Relaxed structures: amorphous Y47Hf37Al16 oxynitride with 35% N

A learned potential made each cell by melting and quenching, and DFT then relaxed it at 0 K.

A cell of the glass, with its volume free (Al7Hf15N21O39Y20), relaxed in r2SCAN+rVV10:
102
Lattice="11.2039 0 0 0 11.2039 0 0 0 11.2039" pbc="T T T"
Y 8.139 5.91 0.077
O 1.501 8.909 0.059
Y 9.156 2.403 0.477
O 10.215 4.205 0.456
N 5.846 5.94 0.515
N 5.117 8.999 0.547
Al 0.383 10.29 0.5
Al 3.363 1.548 0.586
O 11.12 0.92 0.782
Y 5.751 3.623 0.753
O 5.136 1.46 1.011
O 10.209 9.238 1.119
Y 1.27 4.467 1.178
Hf 3.148 9.329 1.271
Al 10.516 7.275 1.375
O 3.436 4.47 1.607
O 8.834 6.917 1.836
N 7.166 10.517 1.914
O 7.575 2.623 1.986
N 3.249 7.534 2.12
O 1.347 10.388 2.086
Al 5.903 9.201 2.208
O 2.846 1.501 2.324
Hf 4.798 6.096 2.322
N 0.455 6.328 2.526
Hf 9.096 10.239 2.497
Hf 0.744 1.188 2.797
O 0.618 3.188 2.904
Y 6.211 1.01 3.049
N 4.362 10.137 3.047
N 5.616 4.255 3.103
N 5.976 7.661 3.265
O 10.164 0.473 3.354
Al 2.036 6.864 3.355
Al 7.293 3.664 3.45
Al 3.314 0.31 3.649
Y 3.505 3.564 3.629
Y 8.054 7.03 3.855
Y 10.78 4.76 4.035
N 9.305 9.026 3.987
N 8.598 4.739 4.16
N 3.469 5.87 4.245
Hf 4.173 8.318 4.25
Y 0.494 9.661 4.334
N 1.708 0.402 4.547
O 4.409 1.459 4.536
N 2.145 8.315 4.531
N 7.178 2.361 4.781
O 2.056 3.375 5.453
O 0.439 6.114 5.659
O 6.533 10.794 5.654
Hf 8.323 3.658 6.002
O 8.558 7.404 6.034
Y 8.533 9.811 6.015
Y 4.741 5.396 6.125
Hf 5.898 1.57 6.246
O 10.372 3.853 6.263
N 4.601 8.004 6.266
O 0.139 8.803 6.345
Y 2.633 1.415 6.396
O 6.941 4.986 6.639
Y 2.215 7.553 6.633
O 4.755 3.174 6.84
Hf 1.141 4.463 6.769
Hf 10.278 7.037 7.007
Hf 5.475 9.667 7.104
N 9.744 0.035 7.223
O 2.892 5.462 7.285
N 4.376 0.21 7.392
N 7.454 2.237 7.531
O 7.29 9.151 7.696
Y 7.272 6.937 7.831
Hf 0.089 10.148 7.954
N 1.588 0.373 8.067
O 9.114 5.762 8.247
O 0.611 6.318 8.194
O 9.936 8.506 8.341
O 1.245 3.475 8.506
O 1.857 8.832 8.503
Hf 8.759 1.1 8.565
Y 6.304 3.823 8.679
O 5.448 5.927 8.667
Hf 3.145 10.472 8.901
O 4.922 9.31 9.09
Y 3.171 4.696 9.447
O 9.992 2.356 9.54
Y 10.612 4.739 9.522
Y 0.893 1.576 9.826
O 4.734 3.31 10.019
Hf 1.209 7.36 9.985
O 7.357 7.583 10.023
O 10.935 10.501 9.975
O 7.905 0.027 10.054
O 3.274 6.921 10.067
Y 9.067 9.015 10.193
Hf 5.219 7.386 10.388
O 1.344 5.364 10.471
O 7.6 3.769 10.574
N 10.42 7.045 10.73
N 3.217 0.013 10.782
Y 5.798 10.908 10.87
O 2.192 2.716 11.131

A cell of the glass, with its volume free (Al6Hf16N21O38Y19), relaxed in r2SCAN+rVV10:
100
Lattice="11.0867 0 0 0 11.0867 0 0 0 11.0867" pbc="T T T"
O 6.344 2.297 0.026
N 8.381 4.449 0.242
N 5.865 9.405 0.26
O 8.811 10.187 0.26
O 8.95 1.63 0.393
O 0.702 1.569 0.618
Al 2.062 2.814 0.619
O 7.655 7.52 0.783
O 2.432 7.135 0.881
Al 7.775 2.843 0.951
N 0.553 9.677 1.048
Hf 10.25 0.136 1.354
Hf 2.603 9.175 1.609
Hf 7.465 9.462 1.629
Y 4.829 1.319 1.712
Y 1.124 5.424 1.696
N 10.24 6.604 1.754
Y 5.587 6.848 1.931
O 2.499 3.381 2.235
O 10.726 3.801 2.155
O 3.612 10.754 2.391
O 6.661 0.103 2.457
Hf 10.748 8.397 2.603
O 7.614 3.091 2.718
O 4.082 8.207 2.744
N 9.219 9.751 2.822
Y 9.114 4.962 2.968
O 10.155 1.146 3.105
O 6.836 8.308 3.316
O 1.572 8.701 3.448
N 5.088 5.315 3.486
N 4.872 2.218 3.809
Y 0.321 2.671 3.945
Hf 3.394 4.165 3.897
N 1.953 5.611 3.937
Y 5.009 9.9 4.035
Y 8.183 0.835 4.063
Hf 6.321 3.716 4.294
Hf 2.968 7.393 4.322
N 10.182 7.754 4.599
O 10.387 4.514 4.685
Hf 8.397 8.86 4.69
O 7.665 5.162 4.91
O 2.291 2.741 5.164
O 6.875 10.422 5.163
Hf 0.264 6.239 5.304
O 7.517 2.426 5.522
N 4.484 8.169 5.557
O 9.467 10.348 5.56
Hf 4.152 1.939 5.685
Y 5.942 6.481 5.791
O 3.887 10.968 5.793
N 4.742 4.01 5.863
Y 0.503 9.336 5.941
N 1.781 7.5 6.008
O 10.315 2.283 6.12
O 1.068 0.332 6.323
O 7.521 7.989 6.351
Y 9.163 4.154 6.677
N 10.446 6.069 7.096
Al 2.637 11.04 7.079
O 5.473 1.538 7.225
Al 7.092 2.133 7.229
Y 1.125 2.588 7.288
Y 6.248 10.039 7.284
Y 9.974 0.387 7.388
Al 4.011 4.629 7.425
Hf 3.277 7.913 7.461
O 2.224 4.521 7.582
O 4.639 6.251 7.578
O 7.851 0.653 7.912
Y 9.076 7.726 7.969
O 10.599 9.331 8.002
N 2.93 1.488 8.086
N 2.325 9.63 8.112
N 7.534 3.549 8.225
O 10.667 3.829 8.491
Hf 0.667 5.55 8.597
O 4.947 8.641 8.777
O 7.577 9.247 8.899
O 0.019 1.294 9.048
O 4.663 4.033 9.029
N 2.185 6.941 8.967
Hf 4.515 2.007 9.239
N 7.821 6.371 9.313
O 5.353 0.126 9.358
Y 1.004 8.592 9.738
Hf 6.807 4.638 9.764
O 10.568 6.917 9.78
Y 1.828 0.496 9.997
Hf 6.434 7.772 10.026
Y 7.482 0.244 10.107
Al 4.585 9.81 10.097
Y 3.353 5.707 10.327
Y 10.455 3.03 10.514
N 1.406 4.316 10.757
O 2.967 9.768 10.753
N 5.466 6.12 10.862
N 3.41 1.821 10.955
Hf 9.093 6.365 11.075

A cell of the glass, with its volume free (Al7Hf15N21O39Y20), relaxed in r2SCAN+rVV10:
102
Lattice="11.1819 0 0 0 11.1819 0 0 0 11.1819" pbc="T T T"
Y 0.204 6.549 0.266
N 2.797 10.856 0.377
O 5.304 1.478 0.593
O 8.421 2.257 0.641
O 10.867 10.371 0.565
Hf 1.218 3.679 0.817
O 7.824 10.099 0.792
N 5.1 8.6 0.856
O 3.072 3.024 1.062
O 1.364 8.132 1.155
Y 10.352 1.283 1.335
Y 8.992 4.436 1.447
Y 5.684 6.141 1.352
Hf 1.398 10.037 1.681
Y 7.019 0.905 1.766
Y 9.458 8.945 1.855
Y 3.719 1.268 2.048
O 1.185 5.441 1.993
N 10.848 3.235 2.161
N 9.848 6.66 2.165
O 1.446 0.785 2.631
N 7.054 4.902 2.693
O 4.01 6.724 2.809
Hf 4.787 8.665 2.806
O 8.865 0.665 2.916
O 11.18 9.433 3.144
O 2.854 9.294 3.232
Y 0.921 7.401 3.287
N 5.534 2.095 3.473
O 6.451 7.827 3.533
O 5.668 10.456 3.601
Y 0.181 4.523 3.905
Y 8.424 6.592 3.952
O 8.727 8.836 4.014
Hf 6.224 3.933 4.267
Al 3.64 6.238 4.441
O 1.959 3.3 4.52
Hf 1.45 1.355 4.593
Y 9.005 1.637 4.803
O 1.941 6.011 4.791
O 9.509 3.81 4.861
Hf 7.032 9.563 4.942
O 10.516 6.501 5.018
N 3.108 0.286 5.108
Hf 5.095 0.897 5.113
N 4.661 4.983 5.268
Hf 2.948 9.368 5.338
Y 10.37 9.638 5.283
N 10.96 0.676 5.387
O 4.32 7.735 5.37
O 7.181 5.494 5.616
N 1.221 8.583 5.61
O 7.09 2.673 5.807
N 8.378 10.853 5.916
Al 5.743 6.515 6.048
Hf 2.987 3.832 6.237
O 6.992 7.983 6.293
N 5.785 10.596 6.463
N 4.372 2.194 6.587
Hf 0.761 6.719 6.617
Y 8.905 4.684 6.864
N 1.657 2.248 7.065
O 9.915 8.681 7.345
N 2.099 5.209 7.418
O 3.172 9.855 7.38
Hf 3.07 0.896 7.466
Hf 6.057 2.977 7.54
Y 10.993 1.052 7.582
O 10.644 5.599 7.641
Al 8.285 8.084 7.598
O 5.214 6.728 7.829
Hf 7.521 11.082 7.759
O 9.926 2.926 7.861
Y 5.182 9.006 7.937
O 8.19 6.517 8.359
O 1.277 7.627 8.44
O 4.661 4.166 8.477
Al 2.032 9.194 8.601
O 6.663 1.513 8.691
Y 0.519 4.041 8.727
N 7.379 4.107 8.654
N 7.523 9.28 8.756
O 9.228 0.435 8.892
N 1.067 10.724 8.92
Y 3.079 6.172 9.129
Hf 6.233 5.624 9.23
O 3.24 1.441 9.393
Y 10.199 9.718 9.527
O 3.336 8.469 9.633
Y 8.683 2.608 9.666
O 5.332 10.064 9.859
Al 8.833 6.413 10.067
Al 1.789 0.712 10.259
O 1.663 5.046 10.415
Y 4.42 2.926 10.49
N 0.593 2.137 10.649
N 9.812 4.9 10.569
O 9.737 7.887 10.604
O 4.841 5.203 10.75
N 7.112 6.801 10.797
Hf 6.807 8.932 10.764
Al 3.972 9.586 10.901

A cell of the glass, with its volume free (Al7Hf15N20O39Y19), relaxed in r2SCAN+rVV10:
100
Lattice="11.068 0 0 0 11.068 0 0 0 11.068" pbc="T T T"
Y 1.348 1.668 0.017
O 7.989 3.772 0.028
Hf 6.446 2.412 0.149
O 8.109 1.113 0.165
Al 8.183 5.468 0.392
Hf 3.877 10.515 0.443
Hf 0.096 9.171 0.634
Y 0.739 5.585 0.718
N 5.367 4.072 1.179
O 3.267 1.242 1.252
N 2.363 4.139 1.303
Y 7.122 10.549 1.268
O 2.181 9.547 1.406
Y 9.455 2.325 1.581
N 0.369 1.36 1.995
O 7.607 5.882 1.979
O 4.71 7.179 1.951
O 6.304 1.566 2.103
O 10.573 4.481 2.167
Al 6.687 4.41 2.456
O 2.017 6.87 2.541
N 4.655 10.231 2.46
O 10.831 8.647 2.692
O 7.518 8.972 2.698
O 8.575 0.468 2.788
Y 3.727 5.271 2.758
Hf 3.482 8.503 2.889
Hf 4.46 1.149 2.965
Y 1.368 3.042 3.091
Y 1.397 10.973 3.213
N 8.019 3.453 3.278
Y 6.763 7.216 3.662
Al 0.834 7.534 3.726
O 5.728 5.14 3.791
Y 9.155 9.757 3.919
Hf 9.673 4.671 3.984
Hf 7.463 1.568 4.122
N 2.8 1.452 4.157
O 2.625 4.448 4.397
O 4.724 8.101 4.464
N 1.994 8.833 4.52
N 5.511 1.218 4.807
N 10.974 3.367 4.797
O 10.937 11.051 4.794
N 0.171 6.249 4.909
N 8.468 5.942 5.214
Y 5.782 10.019 5.274
O 7.309 8.435 5.496
Y 6.813 4.493 5.563
N 7.955 11.061 5.575
O 8.135 2.691 5.768
Hf 1.246 4.693 5.799
O 10.02 8.592 5.779
Hf 0.733 9.671 6.044
Hf 3.678 1.66 6.088
Al 9.849 6.801 6.127
Y 3.435 7.877 6.324
Y 10.312 1.845 6.411
O 2.072 0.295 6.667
O 5.334 3.202 6.652
O 5.793 6.076 6.883
O 2.661 3.232 7.018
O 2.588 5.947 6.994
Al 6.642 7.633 7.013
Hf 8.672 9.752 7.05
N 5.259 8.889 7.231
Y 6.917 1.684 7.311
O 0.159 3.791 7.383
N 4.811 0.647 7.735
N 1.787 8.796 7.653
N 10.452 10.557 7.672
Y 4.321 4.725 7.83
O 10.311 6.571 7.929
N 8.005 8.112 8.139
O 8.885 2.273 8.263
Al 1.541 3.183 8.448
O 7.553 10.868 8.498
Hf 1.417 10.688 8.553
O 0.729 1.619 8.663
Y 1.389 6.789 8.745
Hf 5.688 10.121 8.794
Y 9.904 4.006 9.229
Al 4.307 1.463 9.347
O 5.389 3.023 9.544
Y 9.533 0.614 9.61
O 2.944 2.688 9.588
O 1.067 4.562 9.63
Hf 9.214 7.555 9.675
O 2.942 0.133 9.81
N 3.819 5.781 9.862
O 7.45 6.687 10.424
O 0.415 10.737 10.446
O 5.003 9.038 10.489
N 5.462 0.56 10.606
N 0.419 7.631 10.581
O 10.413 2.5 10.686
O 9.735 5.713 10.699
Hf 3.758 4.065 10.909
Y 5.35 6.964 10.937
O 9.201 9.243 10.924

A cell of the glass, with its volume free (Al6Hf16N21O38Y19), relaxed in r2SCAN+rVV10:
100
Lattice="11.0411 0 0 0 11.0411 0 0 0 11.0411" pbc="T T T"
Y 7.864 0.765 0.057
O 2.068 6.931 0.129
O 2.204 10.257 0.115
O 4.695 7.835 0.326
Hf 9.614 3.614 0.417
O 10.045 10.569 0.387
O 7.351 8.005 0.65
Hf 3.803 0.435 0.885
O 0.065 2.394 1.039
Hf 0.399 6.246 1.026
N 5.333 4.789 1.3
Hf 5.845 9.094 1.512
O 5.047 2.022 1.581
Y 9.153 8.734 1.602
N 8.314 2.478 1.684
Y 3.603 6.493 1.716
Y 0.669 0.29 1.816
O 1.981 4.695 1.848
O 2.376 1.884 1.966
O 7.366 10.745 2.036
O 10.368 4.759 2.162
N 4.465 10.419 2.579
N 10.727 7.493 2.726
O 2.431 8.031 2.713
Y 3.768 3.558 2.827
Y 6.978 3.982 2.779
O 5.168 7.684 2.836
Hf 8.986 1.109 3.042
Hf 0.68 3.384 3.113
O 9.856 10.285 3.096
Y 5.866 0.843 3.354
Al 3.264 9.418 3.476
O 1.642 10.236 3.486
N 10.814 1.671 3.641
O 7.824 8.305 3.554
Al 1.003 8.36 3.75
O 3.614 5.729 4.026
N 8.257 5.169 4.127
Hf 10.197 6.044 4.139
O 5.335 2.909 4.156
Al 4.601 7.186 4.416
O 7.814 1.765 4.484
Al 7.648 6.845 4.647
O 2.55 3.247 4.651
Hf 9.226 9.206 4.788
N 0.212 4.43 4.853
O 1.133 6.938 4.946
N 3.673 8.615 5.12
O 0.194 9.277 5.24
O 6.043 6.723 5.315
Y 0.645 0.434 5.37
Hf 2.131 5.25 5.512
N 5.538 0.497 5.687
N 9.224 7.345 5.651
Hf 4.06 2.091 5.777
Y 9.024 3.488 5.771
Al 7.339 0.864 6.02
N 2.718 0.592 6.141
N 8.62 10.56 6.183
Hf 4.338 9.983 6.422
O 10.628 2.129 6.634
O 3.931 5.054 6.783
Y 0.536 7.89 6.945
O 5.856 8.927 7.239
N 7.637 2.136 7.285
Y 5.589 6.641 7.442
N 1.344 5.745 7.478
N 4.087 2.302 7.755
N 9.129 4.588 7.777
Y 7.948 9 7.854
Y 0.176 3.884 8.05
Y 9.631 0.891 8.118
O 0.559 10.761 8.073
Hf 2.406 0.875 8.198
Al 4.224 4.051 8.212
O 9.994 8.31 8.442
N 3.728 10.368 8.433
Y 5.635 0.657 8.828
Hf 7.655 3.488 8.787
O 5.873 4.652 8.773
O 7.316 7.067 8.808
O 1.805 8.25 8.918
O 4.152 7.198 8.977
O 1.125 2.21 9.093
O 7.856 10.77 9.112
Hf 2.371 6.181 9.26
Y 9.387 6.303 9.305
O 9.213 2.364 9.839
N 3.402 4.48 9.83
Y 0.234 9.378 9.933
Hf 3.614 9.011 9.954
N 6.485 2.244 10.095
O 3.576 1.784 10.394
N 0.1 4.877 10.384
O 8.15 4.928 10.669
Y 6.3 6.361 10.686
Y 1.793 3.154 10.925
Hf 5.003 3.271 10.896
N 5.176 10.369 10.87
O 10.307 7.584 11.04

A cell of the glass, with its volume free (Al7Hf15N21O39Y20), relaxed in r2SCAN+rVV10:
102
Lattice="11.1402 0 0 0 11.1402 0 0 0 11.1402" pbc="T T T"
Y 10.46 1.21 0.054
N 4.562 3.272 0.199
Y 7.754 8.907 0.336
O 2.173 5.114 0.362
Y 9.172 5.124 0.421
O 4.513 0.644 0.542
Y 6.773 1.216 0.597
Hf 2.361 7.245 0.724
Hf 2.512 0.004 0.856
N 7.3 3.959 0.937
N 4.53 6.442 0.967
Al 3.936 4.746 1.124
Y 1.401 3.179 1.224
O 8.922 1.433 1.594
O 2.739 9.216 1.639
O 0.511 11.094 1.564
Al 4.31 2.121 1.685
Y 0.065 8.919 1.876
O 6.641 8.005 1.962
O 7.09 10.703 1.996
N 2.674 1.576 2.293
O 9.556 6.432 2.31
Al 5.431 6.878 2.5
O 9.207 9.361 2.456
Al 8.71 11.045 2.606
Hf 6.483 3.96 2.729
N 11.018 3.151 2.817
N 1.564 7.007 2.771
N 5.741 2.003 2.885
N 4.104 4.261 2.942
Al 9.313 2.458 3.123
Y 11.015 5.436 3.451
Y 8.132 7.674 3.497
O 6.575 5.903 3.603
Hf 2.71 8.791 3.696
Y 1.012 0.988 3.757
O 8.277 3.764 3.782
O 4.33 7.435 3.767
O 0.965 9.84 3.945
Y 6.006 11.045 3.886
N 8.878 0.906 4.107
Hf 4.179 2.749 4.584
Y 2.896 5.838 4.631
O 4.111 10.028 4.615
O 6.923 9.241 4.88
O 2.796 1.293 5.121
O 9.311 7.777 5.349
O 2.209 7.962 5.469
O 0.05 1.665 5.644
O 0.237 5.704 5.559
O 5.4 1.093 5.704
N 3.036 3.95 5.688
Y 0.14 8.666 5.744
Y 7.703 4.604 5.77
Y 5.101 8.139 5.835
O 5.781 3.612 5.926
Hf 9.394 1.019 6.065
O 9.854 10.222 6.164
Hf 8.201 9.042 6.535
Hf 3.834 0.016 6.558
O 3.919 6.475 6.578
Y 1.541 2.786 6.766
N 8.337 2.731 6.864
O 6.858 7.435 6.976
Al 10.64 5.541 7.16
O 7.641 11.139 7.168
O 8.887 5.736 7.27
Hf 6.476 1.829 7.367
N 4.057 9.316 7.404
Y 4.322 4.612 7.522
O 2.404 0.953 7.699
O 10.974 3.901 7.817
Y 2.499 7.732 7.893
N 0.646 9.039 7.968
O 4.986 0.539 8.244
N 8.681 8.811 8.54
O 5.348 2.991 8.568
N 0.406 6.358 8.553
N 2.549 3.734 8.684
N 10.157 1.053 8.759
Hf 9.269 2.975 8.764
Hf 7.597 6.718 8.792
Y 1.022 10.97 8.839
Hf 8.484 10.913 9.114
N 5.769 5.613 9.217
Hf 10.628 8.005 9.387
Hf 0.997 4.64 9.539
O 8.235 4.706 9.541
Y 4.847 9.794 9.471
Y 3.618 1.911 9.577
N 7.581 1.958 9.588
O 3.474 7.62 9.937
Hf 6.4 3.869 10.148
O 6.249 8.032 10.06
O 2.856 10.547 10.064
O 6.852 10.581 10.336
Al 5.009 6.814 10.365
O 8.898 7.074 10.488
N 10.711 3.594 10.683
O 1.564 1.478 10.797
O 9.572 10.304 10.801
N 0.658 7.993 11.079
